Relaxed structures: Fm-3m BaF2(110) on Pnma YF3(010)

3 cells of BaF2(110) on 3 of YF3(010), with [1-1-2] along [101]; the film is strained by +3.5% and −0.3% in the plane and −1.1% along its normal. The learned potential PET-MAD placed the film on the substrate, for up to three pairs of terminations. DFT then relaxed up to 6 Å on each side of the interface, with the rest of the substrate held and the rest of the film rigid, and the same atoms of each slab alone.

The interface (27 Ba, 162 F and 36 Y atoms), relaxed in r2SCAN+rVV10:
225
Lattice="4.3396 6.3697 0 -8.6792 6.3697 0 0 0 53.76" pbc="T T F"
F -0.599 1.006 7.356
F -1.571 4.191 7.356
F 2.769 4.191 7.356
F -4.939 7.376 7.356
F -0.599 7.376 7.356
F -1.571 10.561 7.356
Y -1.828 2.375 8.625
F -3.891 3.318 8.581
F 0.448 3.318 8.581
Y -4.68 5.559 8.624
Y -0.341 5.559 8.624
F -6.954 6.501 8.581
F -2.614 6.501 8.581
F 1.725 6.501 8.581
Y -6.168 8.745 8.625
Y -1.828 8.745 8.625
F -3.891 9.688 8.581
Y -4.68 11.929 8.624
F -0.55 1.052 9.941
F -1.62 4.237 9.943
F 2.72 4.237 9.943
F -4.889 7.422 9.941
F -0.55 7.422 9.941
F -1.62 10.607 9.943
F -2.689 2.14 10.776
F -3.819 5.327 10.776
F 0.52 5.327 10.776
F -7.028 8.51 10.776
F -2.689 8.51 10.776
F -3.819 11.697 10.776
Y 0.273 0.836 12.068
F -0.369 3.051 12.077
Y -2.446 4.021 12.068
Y 1.893 4.021 12.068
F -6.138 6.234 12.077
F -1.799 6.234 12.077
F 2.541 6.234 12.077
Y -4.067 7.206 12.068
Y 0.272 7.206 12.068
F -4.709 9.421 12.077
F -0.369 9.421 12.077
Y -2.447 10.391 12.068
F -2.68 2.127 13.356
F -3.829 5.311 13.356
F 0.511 5.311 13.356
F -7.02 8.496 13.356
F -2.68 8.496 13.356
F -3.829 11.681 13.356
F -0.511 1.058 14.218
F -1.659 4.243 14.218
F 2.68 4.243 14.218
F -4.85 7.428 14.218
F -0.511 7.428 14.218
F -1.659 10.613 14.218
Y -1.898 2.351 15.496
F -3.97 3.319 15.496
F 0.369 3.319 15.496
Y -4.611 5.535 15.496
Y -0.272 5.535 15.496
F -6.879 6.504 15.496
F -2.539 6.504 15.496
F 1.801 6.504 15.496
Y -6.238 8.72 15.496
Y -1.898 8.72 15.496
F -3.97 9.689 15.496
Y -4.611 11.905 15.496
F -0.511 1.058 16.774
F -1.659 4.243 16.774
F 2.68 4.243 16.774
F -4.85 7.428 16.774
F -0.511 7.428 16.774
F -1.659 10.613 16.774
F -2.68 2.127 17.636
F -3.829 5.311 17.636
F 0.511 5.311 17.636
F -7.02 8.496 17.636
F -2.68 8.496 17.636
F -3.829 11.681 17.636
Y 0.272 0.834 18.914
F -0.369 3.051 18.914
Y -2.441 4.019 18.914
Y 1.898 4.019 18.914
F -6.14 6.235 18.914
F -1.801 6.235 18.914
F 2.539 6.235 18.914
Y -4.068 7.204 18.914
Y 0.272 7.204 18.914
F -4.709 9.42 18.914
F -0.369 9.42 18.914
Y -2.441 10.389 18.914
F -2.68 2.127 20.191
F -3.829 5.311 20.191
F 0.511 5.311 20.191
F -7.02 8.496 20.191
F -2.68 8.496 20.191
F -3.829 11.681 20.191
F -0.511 1.058 21.054
F -1.659 4.243 21.054
F 2.68 4.243 21.054
F -4.85 7.428 21.054
F -0.511 7.428 21.054
F -1.659 10.613 21.054
F -3.984 3.31 22.344
F 0.381 3.317 22.314
Y -4.585 5.523 22.343
Y -0.296 5.513 22.324
F -6.881 6.506 22.32
F -2.547 6.516 22.332
Y -6.248 8.711 22.318
Y -1.88 8.72 22.302
Y -4.618 11.946 22.336
Y -1.9 2.375 22.409
F 1.784 6.52 22.366
F -3.951 9.698 22.351
F -1.648 4.243 23.616
F 2.698 4.238 23.568
F -4.891 7.391 23.623
F -0.496 7.405 23.619
F -1.652 10.619 23.608
F -0.555 1.084 23.657
F 0.532 5.256 24.441
F -2.661 8.446 24.421
F -7.098 8.524 24.484
F -3.823 11.749 24.478
F -2.743 2.217 24.629
F -3.785 5.304 24.552
F -4.711 9.411 25.642
Y 1.941 4.031 25.651
F 2.589 6.257 25.738
Y 0.347 7.105 25.701
Y -4.045 7.19 25.716
Y -2.539 10.35 25.652
F -6.175 6.306 25.926
F -0.5 9.502 25.923
Y 0.282 0.874 25.961
F -0.531 3.021 25.996
F -1.715 6.236 25.968
Y -2.617 3.992 26.199
F 0.72 5.269 27.044
F -2.765 8.523 27
F -6.907 8.768 27.049
F -3.779 11.499 27.032
F -3.963 5.596 27.141
F 1.162 8.316 27.294
F -0.232 1.013 28.068
F -1.937 4.26 28.195
Ba 0.322 3.522 29.186
Ba -1.205 8.046 29.241
F -4.906 4.106 29.353
Ba -6.919 5.691 29.363
F -3.247 9.569 29.562
F -6.63 8.147 29.817
F 0.239 6.025 29.872
F -1.195 2.95 31.236
Ba -3.318 4.631 31.313
F -2.6 7.218 31.274
F -4.169 11.692 31.349
F 1.764 4.147 31.418
Ba 2.273 6.739 31.36
F 0.261 8.474 31.396
Ba -4.815 8.881 31.419
F -5.413 6.201 31.478
F -0.529 0.953 33.49
Ba 0.229 3.558 33.492
F -4.806 4.091 33.487
F -1.902 5.179 33.497
Ba -6.997 5.717 33.525
F 0.93 6.221 33.508
Ba -1.21 7.83 33.509
F -3.336 9.454 33.538
F -6.318 8.325 33.566
F -1.231 3.032 35.665
F 1.696 4.127 35.664
Ba -3.384 4.642 35.664
F -5.537 6.25 35.664
Ba 2.402 6.765 35.664
F -2.678 7.279 35.665
F 0.249 8.374 35.664
Ba -4.831 8.888 35.664
F -4.124 11.525 35.665
F -0.474 0.942 37.816
Ba 0.232 3.58 37.816
F -4.847 4.094 37.816
F -1.921 5.189 37.816
Ba -7 5.703 37.816
F 0.939 6.217 37.816
Ba -1.214 7.826 37.816
F -6.294 8.34 37.816
F -3.367 9.435 37.816
F -1.231 3.032 39.968
F 1.696 4.127 39.967
Ba -3.384 4.642 39.967
F -5.537 6.25 39.967
Ba 2.402 6.765 39.967
F -2.678 7.279 39.968
F 0.249 8.374 39.967
Ba -4.831 8.888 39.967
F -4.124 11.525 39.968
F -0.476 0.941 42.141
Ba 0.232 3.581 42.106
F -4.84 4.093 42.142
F -1.923 5.187 42.141
Ba -7.001 5.704 42.106
F 0.946 6.216 42.142
Ba -1.215 7.827 42.106
F -6.287 8.339 42.142
F -3.37 9.434 42.141
F -1.221 3.033 44.281
F 1.687 4.118 44.28
F -5.546 6.241 44.28
F -2.667 7.28 44.281
F 0.24 8.364 44.28
F -4.114 11.526 44.281
Ba -3.384 4.638 44.36
Ba 2.402 6.761 44.36
Ba -4.831 8.884 44.36
Ba 0.233 3.573 46.3
Ba -7 5.696 46.3
Ba -1.214 7.819 46.3
F -0.361 0.984 46.375
F -4.958 4.035 46.37
F -1.808 5.231 46.375
F 0.828 6.159 46.37
F -6.405 8.282 46.37
F -3.254 9.477 46.375

The strained slab of Fm-3m BaF2(110) alone (27 Ba and 54 F atoms), relaxed in r2SCAN+rVV10:
81
Lattice="4.3396 6.3697 0 -8.6792 6.3697 0 0 0 30.24" pbc="T T F"
F -0.369 0.991 6.583
Ba 0.234 3.582 6.641
F -4.946 4.047 6.584
F -1.817 5.238 6.583
Ba -6.998 5.705 6.641
F 0.84 6.17 6.583
Ba -1.212 7.828 6.642
F -6.394 8.294 6.584
F -3.263 9.484 6.583
Ba -3.382 4.644 8.594
Ba 2.404 6.767 8.593
Ba -4.829 8.891 8.593
F -1.222 3.036 8.664
F 1.691 4.127 8.664
F -5.542 6.251 8.664
F -2.669 7.283 8.664
F 0.245 8.373 8.664
F -4.114 11.53 8.664
F -0.473 0.949 10.807
Ba 0.234 3.583 10.836
F -4.845 4.094 10.807
F -1.919 5.196 10.807
Ba -6.999 5.707 10.836
F 0.942 6.217 10.807
Ba -1.214 7.83 10.836
F -6.291 8.34 10.807
F -3.366 9.442 10.807
F -1.23 3.037 12.971
F 1.696 4.131 12.97
Ba -3.383 4.646 12.97
F -5.536 6.255 12.97
Ba 2.403 6.769 12.97
F -2.677 7.283 12.971
F 0.25 8.378 12.97
Ba -4.83 8.893 12.97
F -4.123 11.53 12.971
F -0.473 0.947 15.122
Ba 0.233 3.584 15.122
F -4.847 4.098 15.122
F -1.92 5.193 15.122
Ba -7 5.708 15.122
F 0.94 6.221 15.122
Ba -1.213 7.831 15.122
F -6.293 8.345 15.122
F -3.366 9.44 15.122
F -1.23 3.037 17.274
F 1.696 4.131 17.273
Ba -3.383 4.646 17.273
F -5.536 6.255 17.273
Ba 2.403 6.769 17.273
F -2.677 7.283 17.274
F 0.25 8.378 17.273
Ba -4.83 8.893 17.273
F -4.123 11.53 17.274
F -0.476 0.945 19.447
Ba 0.232 3.585 19.412
F -4.839 4.097 19.447
F -1.922 5.192 19.447
Ba -7 5.708 19.412
F 0.947 6.22 19.447
Ba -1.214 7.832 19.412
F -6.286 8.343 19.447
F -3.369 9.438 19.447
F -1.22 3.038 21.587
F 1.688 4.122 21.586
F -5.545 6.245 21.586
F -2.666 7.284 21.587
F 0.241 8.369 21.586
F -4.113 11.531 21.587
Ba -3.383 4.642 21.666
Ba 2.403 6.765 21.666
Ba -4.83 8.889 21.666
Ba 0.234 3.577 23.605
Ba -6.999 5.7 23.605
Ba -1.213 7.823 23.605
F -0.36 0.989 23.681
F -4.958 4.04 23.676
F -1.807 5.235 23.681
F 0.829 6.163 23.676
F -6.404 8.286 23.676
F -3.254 9.482 23.681
